Relaxed surfaces of Gd3HgC (Pm-3m)

Miller indices refer to the conventional cell with roughly a = 5.0 Å. A slab's termination, or an adsorbate's site, needn't be the most stable one. Unless it was free, the lattice is the bulk crystal's, which may come from another functional.

A (100) slab (2 C, 6 Gd and 2 Hg atoms, net moment 44.5 μB), relaxed in RPBE with the first 5 atoms held:
10
Lattice="5.0148 0 0 0 5.0148 0 0 0 22.9023" pbc="T T F"
Hg 0 0 10.197
Gd 2.507 2.507 10.197
Gd 2.507 0 12.705
Gd 0 2.507 12.705
C 2.507 2.507 12.705
Gd 2.507 0 7.685
Gd 0 2.507 7.685
C 2.507 2.507 7.826
Hg 0 0 14.801
Gd 2.507 2.507 15.076

A (100) slab (2 C, 6 Gd and 2 Hg atoms, net moment 44.4 μB), relaxed in RPBE with the first 5 atoms held:
10
Lattice="5.0148 0 0 0 5.0148 0 0 0 22.9023" pbc="T T F"
Gd 2.507 0 6.435
Gd 0 2.507 6.435
C 2.507 2.507 6.576
Hg 0 0 8.947
Gd 2.507 2.507 8.947
Gd 2.507 0 11.426
Gd 0 2.507 11.426
C 2.507 2.507 11.617
Hg 0 0 13.576
Gd 2.507 2.507 13.897

A (100) slab with N added as an adsorbate (2 C, 6 Gd, 2 Hg and 1 N atoms, net moment 44.5 μB), relaxed in RPBE with the first 5 atoms held:
11
Lattice="5.0148 0 0 0 5.0148 0 0 0 22.9023" pbc="T T F"
Gd 2.507 2.507 6.576
Hg 0 0 6.851
Gd 2.507 0 8.947
Gd 0 2.507 8.947
C 2.507 2.507 8.947
Hg 0 5.013 11.345
Gd 2.507 2.505 11.567
C 2.507 2.518 13.838
Gd 0 2.462 14.252
Gd 2.507 5.004 14.258
N 0 0.083 14.472
